Relaxed structures: Fd-3m C(110) on P-3m1 SrMg2N2(0001)

5 cells of C(110) on 4 of SrMg2N2(0001), with [001] along [11-20]; the film is strained by +1.2% and −0.8% in the plane and +0.0% along its normal. The learned potential PET-MAD placed the film on the substrate, for up to three pairs of terminations. DFT then relaxed up to 6 Å on each side of the interface, with the rest of the substrate held and the rest of the film rigid, and the same atoms of each slab alone.

The interface (C110H10Mg24N24Sr12), relaxed in r2SCAN+rVV10:
180
Lattice="3.6027 0 0 0 12.48 0 0 0 46.08" pbc="T T F"
Mg 1.801 1.041 6.517
Mg 3.602 4.161 6.517
Mg 1.801 7.281 6.517
Mg 3.602 10.401 6.517
N 0 2.079 7.101
N 1.801 5.199 7.101
N 0 8.319 7.101
N 1.801 11.439 7.101
Sr 0.009 0.006 8.871
Sr 1.81 3.126 8.871
Sr 0.009 6.246 8.871
Sr 1.81 9.366 8.871
N 1.803 1.04 10.662
N 0.002 4.16 10.662
N 1.803 7.28 10.662
N 0.002 10.4 10.662
Mg 0 2.08 11.211
Mg 1.801 5.2 11.211
Mg 0 8.32 11.211
Mg 1.801 11.44 11.211
Mg 1.801 1.04 12.866
Mg 0 4.16 12.866
Mg 1.801 7.28 12.866
Mg 0 10.4 12.866
N 0 2.08 13.427
N 1.801 5.2 13.427
N 0 8.32 13.427
N 1.801 11.44 13.427
Sr 0 0 15.205
Sr 1.801 3.12 15.205
Sr 0 6.24 15.205
Sr 1.801 9.36 15.205
N 1.801 1.04 16.984
N 0 4.16 16.984
N 1.801 7.28 16.984
N 0 10.4 16.984
Mg 0 2.08 17.545
Mg 1.801 5.2 17.545
Mg 0 8.32 17.545
Mg 1.801 11.44 17.545
Mg 1.8 1.04 19.227
Mg 3.599 4.157 19.226
Mg 1.802 7.279 19.214
Mg 3.6 10.403 19.213
N 3.601 8.316 19.738
N 1.799 11.438 19.74
N 3.599 2.08 19.759
N 1.8 5.198 19.756
Sr 1.777 3.121 21.61
Sr 0.013 6.251 21.579
Sr 1.786 9.365 21.561
Sr 3.599 12.469 21.594
N 1.803 1.012 23.235
N 1.833 7.302 23.209
N 3.568 10.387 23.194
N 3.562 4.166 23.255
Mg 3.568 2.056 23.996
Mg 1.804 5.24 24.001
Mg 0.008 8.326 23.973
Mg 1.784 11.391 24.002
C 0.457 1.857 26.215
C 1.214 5.601 26.209
C 1.218 10.593 26.228
C 1.182 0.608 26.288
C 1.183 3.095 26.291
C 0.496 4.352 26.293
C 0.484 6.841 26.277
C 1.183 8.095 26.284
C 0.488 9.346 26.26
C 0.494 11.835 26.283
C 2.228 8.094 27.349
C 2.221 0.607 27.352
C 3.066 1.853 27.363
C 2.219 3.1 27.357
C 3.056 4.35 27.354
C 2.211 5.596 27.359
C 3.061 6.843 27.352
C 3.065 9.344 27.351
C 2.216 10.589 27.356
C 3.058 11.836 27.354
C 1.284 0.606 28.639
C 0.387 1.853 28.636
C 1.284 3.1 28.64
C 0.394 4.35 28.64
C 1.29 5.597 28.634
C 0.393 6.844 28.638
C 1.286 8.093 28.636
C 0.393 9.341 28.636
C 1.289 10.59 28.634
C 0.392 11.838 28.638
C 2.189 0.605 29.89
C 3.09 1.853 29.89
C 2.189 3.101 29.89
C 3.09 4.349 29.89
C 2.189 5.597 29.89
C 3.09 6.845 29.89
C 2.189 8.093 29.89
C 3.09 9.341 29.89
C 2.189 10.589 29.89
C 3.09 11.837 29.89
C 1.289 0.605 31.149
C 0.388 1.853 31.149
C 1.289 3.101 31.149
C 0.388 4.349 31.149
C 1.289 5.597 31.149
C 0.388 6.845 31.149
C 1.289 8.093 31.149
C 0.388 9.341 31.149
C 1.289 10.589 31.149
C 0.388 11.837 31.149
C 2.189 0.605 32.408
C 3.09 1.853 32.408
C 2.189 3.101 32.408
C 3.09 4.349 32.408
C 2.189 5.597 32.408
C 3.09 6.845 32.408
C 2.189 8.093 32.408
C 3.09 9.341 32.408
C 2.189 10.589 32.408
C 3.09 11.837 32.408
C 1.289 0.605 33.666
C 0.388 1.853 33.666
C 1.289 3.101 33.666
C 0.388 4.349 33.666
C 1.289 5.597 33.666
C 0.388 6.845 33.666
C 1.289 8.093 33.666
C 0.388 9.341 33.666
C 1.289 10.589 33.666
C 0.388 11.837 33.666
C 2.189 0.605 34.925
C 3.09 1.853 34.925
C 2.189 3.101 34.925
C 3.09 4.349 34.925
C 2.189 5.597 34.925
C 3.09 6.845 34.925
C 2.189 8.093 34.925
C 3.09 9.341 34.925
C 2.189 10.589 34.925
C 3.09 11.837 34.925
C 1.29 0.604 36.178
C 0.388 1.852 36.178
C 1.29 3.1 36.178
C 0.388 4.348 36.178
C 1.29 5.596 36.178
C 0.388 6.844 36.178
C 1.29 8.092 36.178
C 0.388 9.34 36.178
C 1.29 10.588 36.178
C 0.388 11.836 36.178
C 2.194 0.604 37.432
C 3.087 1.852 37.433
C 2.194 3.1 37.432
C 3.087 4.348 37.433
C 2.194 5.596 37.432
C 3.087 6.844 37.433
C 2.194 8.092 37.432
C 3.087 9.34 37.433
C 2.194 10.588 37.432
C 3.087 11.836 37.433
C 1.271 0.604 38.656
C 0.41 1.851 38.656
C 1.271 3.1 38.656
C 0.41 4.347 38.656
C 1.271 5.596 38.656
C 0.41 6.843 38.656
C 1.271 8.092 38.656
C 0.41 9.339 38.656
C 1.271 10.588 38.656
C 0.41 11.835 38.656
H 1.867 0.602 39.571
H 3.418 1.85 39.573
H 1.867 3.098 39.571
H 3.418 4.346 39.573
H 1.867 5.594 39.571
H 3.418 6.842 39.573
H 1.867 8.09 39.571
H 3.418 9.338 39.573
H 1.867 10.586 39.571
H 3.418 11.834 39.573

The strained slab of Fd-3m C(110) alone (C110H10), relaxed in r2SCAN+rVV10:
120
Lattice="3.6027 0 0 0 12.48 0 0 0 26.88" pbc="T T F"
C 1.129 0.597 6.803
C 0.446 1.845 6.801
C 1.128 3.095 6.799
C 0.442 4.343 6.802
C 1.131 5.588 6.802
C 0.446 6.835 6.799
C 1.128 8.085 6.8
C 0.442 9.333 6.801
C 1.129 10.579 6.802
C 0.444 11.829 6.799
C 2.173 3.09 7.848
C 2.176 5.588 7.85
C 3.004 6.839 7.849
C 3.002 11.827 7.85
C 2.173 0.597 7.853
C 3.004 1.842 7.85
C 3.001 4.338 7.854
C 2.172 8.084 7.851
C 3.001 9.332 7.853
C 2.172 10.58 7.851
C 1.232 0.595 9.147
C 0.341 1.844 9.144
C 1.234 3.092 9.145
C 0.339 4.34 9.145
C 1.235 5.584 9.145
C 0.339 6.832 9.144
C 1.232 8.079 9.146
C 0.342 9.328 9.146
C 1.235 10.579 9.147
C 0.34 11.826 9.145
C 2.139 0.595 10.395
C 3.04 1.843 10.395
C 2.139 3.091 10.395
C 3.04 4.339 10.395
C 2.139 5.587 10.395
C 3.04 6.835 10.395
C 2.139 8.083 10.395
C 3.04 9.331 10.395
C 2.139 10.579 10.395
C 3.04 11.827 10.395
C 1.238 0.595 11.654
C 0.338 1.843 11.654
C 1.238 3.091 11.654
C 0.338 4.339 11.654
C 1.238 5.587 11.654
C 0.338 6.835 11.654
C 1.238 8.083 11.654
C 0.338 9.331 11.654
C 1.238 10.579 11.654
C 0.338 11.827 11.654
C 2.139 0.595 12.912
C 3.04 1.843 12.912
C 2.139 3.091 12.912
C 3.04 4.339 12.912
C 2.139 5.587 12.912
C 3.04 6.835 12.912
C 2.139 8.083 12.912
C 3.04 9.331 12.912
C 2.139 10.579 12.912
C 3.04 11.827 12.912
C 1.238 0.595 14.171
C 0.338 1.843 14.171
C 1.238 3.091 14.171
C 0.338 4.339 14.171
C 1.238 5.587 14.171
C 0.338 6.835 14.171
C 1.238 8.083 14.171
C 0.338 9.331 14.171
C 1.238 10.579 14.171
C 0.338 11.827 14.171
C 2.139 0.595 15.43
C 3.04 1.843 15.43
C 2.139 3.091 15.43
C 3.04 4.339 15.43
C 2.139 5.587 15.43
C 3.04 6.835 15.43
C 2.139 8.083 15.43
C 3.04 9.331 15.43
C 2.139 10.579 15.43
C 3.04 11.827 15.43
C 1.239 0.594 16.683
C 0.338 1.842 16.682
C 1.239 3.09 16.683
C 0.338 4.338 16.682
C 1.239 5.586 16.683
C 0.338 6.834 16.682
C 1.239 8.082 16.683
C 0.338 9.33 16.682
C 1.239 10.578 16.683
C 0.338 11.826 16.682
C 2.143 0.593 17.937
C 3.037 1.842 17.937
C 2.143 3.089 17.937
C 3.037 4.338 17.937
C 2.143 5.585 17.937
C 3.037 6.834 17.937
C 2.143 8.081 17.937
C 3.037 9.33 17.937
C 2.143 10.577 17.937
C 3.037 11.826 17.937
C 1.22 0.594 19.161
C 0.36 1.841 19.161
C 1.22 3.089 19.161
C 0.36 4.337 19.161
C 1.22 5.585 19.161
C 0.36 6.833 19.161
C 1.22 8.082 19.161
C 0.36 9.329 19.161
C 1.22 10.578 19.161
C 0.36 11.825 19.161
H 1.816 0.591 20.075
H 3.368 1.84 20.077
H 1.816 3.087 20.075
H 3.368 4.336 20.077
H 1.816 5.583 20.075
H 3.368 6.832 20.077
H 1.816 8.079 20.075
H 3.368 9.328 20.077
H 1.816 10.575 20.075
H 3.368 11.824 20.077
